Relaxed crystal structures

Pt4Cu3Ga (Pmmm), relaxed in r2SCAN:
{"group": "Pmmm", "cell": {"a": 3.501, "b": 3.968, "c": 7.879}, "sites": [["Cu", "1a", 0, 0, 0], ["Cu", "2r", 0, 0.5, 0.2422], ["Pt", "1f", 0.5, 0.5, 0], ["Pt", "1h", 0.5, 0.5, 0.5], ["Pt", "2s", 0.5, 0, 0.2514], ["Ga", "1c", 0, 0, 0.5]]}
